Relaxed structures: Fm-3m Cs2PtCl6(110) on Fd-3m Lu2Ti2O7(110)

1 cell of Cs2PtCl6(110) on 1 of Lu2Ti2O7(110), with [1-10] along [1-10]; the film is strained by −2.1% and −2.1% in the plane and +1.7% along its normal. The learned potential PET-MAD placed the film on the substrate, for up to three pairs of terminations. DFT then relaxed up to 6 Å on each side of the interface, with the rest of the substrate held and the rest of the film rigid, and the same atoms of each slab alone.

The interface (36 Cl, 12 Cs, 24 Lu, 84 O, 6 Pt and 24 Ti atoms), relaxed in r2SCAN+rVV10:
186
Lattice="7.0265 0 0 0 9.937 0 0 0 57.6" pbc="T T F"
O 1.916 7.409 7.103
O 5.103 7.409 7.099
Ti 3.511 8.386 7.397
Lu 7.025 8.839 7.432
O 2.132 9.895 7.572
O 4.899 9.895 7.575
O 0.001 0.979 8.538
O 3.514 1.992 8.908
O 7.024 4.833 8.919
Ti 1.836 1.094 9.017
Ti 5.19 1.095 9.016
O 3.51 5.107 9.038
Lu 1.76 6.287 9.076
Lu 5.262 6.286 9.077
O 7.024 7.701 9.14
O 3.513 7.898 9.12
O 1.466 2.564 10.345
O 5.559 2.562 10.351
Lu 3.515 3.628 10.504
Ti 0 3.838 10.477
O 1.921 9.927 10.466
O 5.104 9.928 10.465
Ti 3.514 8.68 10.945
O 1.419 5.017 11.111
O 5.603 5.015 11.107
Lu 0.001 8.559 11.05
O 2.077 7.5 11.179
O 4.949 7.501 11.182
Lu 5.332 1.404 12.546
O 3.513 2.57 12.495
O 0 2.934 12.54
O 3.51 9.61 12.532
O 7.024 0.06 12.618
Lu 1.696 1.398 12.55
O 3.515 5.457 12.622
Ti 1.768 6.138 12.593
Ti 5.266 6.137 12.594
O 0.001 7.045 12.615
O 1.467 4.968 14.051
O 5.559 4.968 14.051
O 2.046 7.453 14.051
O 4.981 7.453 14.051
Ti 0 3.726 14.341
Lu 3.513 3.726 14.341
Lu 0 8.695 14.341
Ti 3.513 8.695 14.341
O 2.046 0 14.63
O 4.981 0 14.63
O 1.467 2.484 14.63
O 5.559 2.484 14.63
O 0 0.409 16.097
Ti 1.757 1.242 16.097
Ti 5.27 1.242 16.097
O 3.513 2.075 16.097
O 0 4.559 16.097
O 3.513 4.968 16.097
Lu 1.757 6.211 16.097
Lu 5.27 6.211 16.097
O 0 7.453 16.097
O 3.513 7.862 16.097
O 2.046 0 17.565
O 4.981 0 17.565
O 1.467 2.484 17.565
O 5.559 2.484 17.565
Ti 0 3.726 17.854
Lu 3.513 3.726 17.854
Lu 0 8.695 17.854
Ti 3.513 8.695 17.854
O 1.467 4.968 18.143
O 5.559 4.968 18.143
O 2.046 7.453 18.143
O 4.981 7.453 18.143
O 0 0 19.611
Lu 1.757 1.242 19.611
Lu 5.27 1.242 19.611
O 3.513 2.484 19.611
O 0 2.893 19.611
O 3.513 5.378 19.611
Ti 1.757 6.211 19.611
Ti 5.27 6.211 19.611
O 0 7.044 19.611
O 3.513 9.528 19.611
O 1.467 4.968 21.078
O 5.559 4.968 21.078
O 2.046 7.453 21.078
O 4.981 7.453 21.078
Ti 0 3.726 21.367
Lu 3.513 3.726 21.367
Lu 0 8.695 21.367
Ti 3.513 8.695 21.367
O 2.046 0 21.657
O 4.981 0 21.657
O 1.467 2.484 21.657
O 5.559 2.484 21.657
O 0 0.493 23.058
Ti 1.751 1.179 23.102
Ti 5.276 1.179 23.102
O 3.513 2.099 23.091
O 7.025 4.642 23.143
O 3.513 5.035 23.079
Lu 5.203 6.373 23.15
Lu 1.827 6.377 23.155
O 0 7.53 23.193
O 3.514 7.885 23.16
O 1.459 2.532 24.524
O 5.568 2.532 24.524
O 2.062 0.026 24.58
O 4.965 0.026 24.58
Lu 3.513 3.615 24.665
Ti 0 3.72 24.719
O 1.564 4.97 25.184
O 5.463 4.969 25.184
Lu 7.025 8.584 25.173
Ti 3.514 8.801 25.189
O 2.044 7.517 25.324
O 4.982 7.518 25.326
Lu 1.762 1.305 26.537
Lu 5.264 1.305 26.537
O 0 2.858 26.505
O 0 0.139 26.621
O 3.513 2.714 26.552
Ti 1.68 6.059 26.657
Ti 5.347 6.059 26.657
O 0 6.947 26.728
O 3.513 9.84 26.712
O 3.513 5.745 27.015
O 1.384 4.85 28.051
O 5.643 4.85 28.052
Ti 0 3.357 28.198
Lu 3.514 3.906 28.253
O 1.545 2.36 28.561
O 5.481 2.36 28.561
Cl 1.861 7.954 28.862
Cl 5.166 7.954 28.862
Cl 3.514 0.292 30.475
Cs 0 0.487 30.478
Pt 3.514 7.93 30.496
Cl 3.514 5.53 30.597
Cs 0.001 5.659 30.714
Cl 1.893 7.975 32.2
Cl 5.135 7.975 32.2
Cl 1.64 3.019 32.5
Cl 5.389 3.019 32.5
Cs 3.515 0.495 34.143
Cl 0.001 0.672 34.151
Pt 0.001 3.006 34.166
Cl 0.002 5.345 34.213
Cs 3.514 5.513 34.203
Cl 1.641 2.996 35.829
Cl 5.388 2.997 35.828
Cl 1.875 7.965 36.148
Cl 5.154 7.964 36.148
Cl 3.515 0.363 37.814
Cs -0.001 0.528 37.812
Cs 0.003 5.464 37.815
Cl 3.514 5.629 37.813
Pt 3.515 7.965 37.813
Cl 1.875 7.965 39.478
Cl 5.154 7.964 39.479
Cl 1.641 2.995 39.799
Cl 5.388 2.996 39.798
Cs 3.516 0.495 41.465
Cl 0 0.661 41.463
Pt 0.001 2.996 41.464
Cl 0.002 5.332 41.465
Cs 3.513 5.497 41.462
Cl 1.641 2.996 43.129
Cl 5.388 2.997 43.129
Cl 1.875 7.965 43.449
Cl 5.154 7.964 43.449
Cl 3.514 0.366 45.117
Cs 0.001 0.547 45.106
Cs 0.005 5.444 45.109
Cl 3.515 5.629 45.113
Pt 3.515 7.966 45.114
Cl 1.875 7.963 46.785
Cl 5.155 7.964 46.785
Cl 1.65 2.993 47.102
Cl 5.379 2.992 47.096
Cs 3.52 0.55 48.749
Cs 3.513 5.439 48.743
Cl 0.002 0.655 48.765
Pt 0 2.994 48.774
Cl 7.025 5.334 48.769
Cl 1.64 2.992 50.426
Cl 5.383 2.99 50.421

The strained slab of Fm-3m Cs2PtCl6(110) alone (36 Cl, 12 Cs and 6 Pt atoms), relaxed in r2SCAN+rVV10:
54
Lattice="7.0265 0 0 0 9.937 0 0 0 35.84" pbc="T T F"
Cl 1.88 7.999 7.161
Cl 5.154 8 7.161
Cl 3.517 0.403 8.818
Cs 0.003 0.504 8.82
Cs 0.006 5.564 8.823
Cl 3.518 5.662 8.824
Pt 3.517 8.001 8.807
Cl 1.863 8.003 10.48
Cl 5.172 8.004 10.479
Cl 1.645 3.033 10.78
Cl 5.388 3.034 10.78
Cs 3.518 0.512 12.446
Cl 0.003 0.698 12.444
Pt 0.003 3.034 12.445
Cl 0.003 5.37 12.443
Cs 3.516 5.557 12.447
Cl 1.642 3.034 14.109
Cl 5.389 3.036 14.109
Cl 1.876 8.004 14.429
Cl 5.156 8.002 14.429
Cl 3.517 0.402 16.095
Cs 0.001 0.567 16.093
Cs 0.004 5.503 16.096
Cl 3.515 5.668 16.093
Pt 3.516 8.003 16.094
Cl 1.876 8.004 17.759
Cl 5.156 8.003 17.759
Cl 1.643 3.034 18.079
Cl 5.389 3.035 18.079
Cs 3.517 0.534 19.746
Cl 0.002 0.699 19.744
Pt 0.003 3.035 19.744
Cl 0.003 5.37 19.745
Cs 3.514 5.536 19.743
Cl 1.642 3.034 21.41
Cl 5.389 3.036 21.409
Cl 1.876 8.004 21.729
Cl 5.156 8.002 21.73
Cl 3.515 0.405 23.398
Cs 0.002 0.586 23.386
Cs 0.007 5.483 23.39
Cl 3.517 5.668 23.394
Pt 3.517 8.005 23.395
Cl 1.876 8.001 25.065
Cl 5.157 8.002 25.065
Cl 1.651 3.032 25.382
Cl 5.38 3.031 25.377
Cs 3.522 0.589 27.03
Cl 0.003 0.693 27.045
Cl -0.001 5.373 27.049
Cs 3.514 5.478 27.024
Pt 0.002 3.033 27.054
Cl 1.641 3.031 28.706
Cl 5.384 3.029 28.702
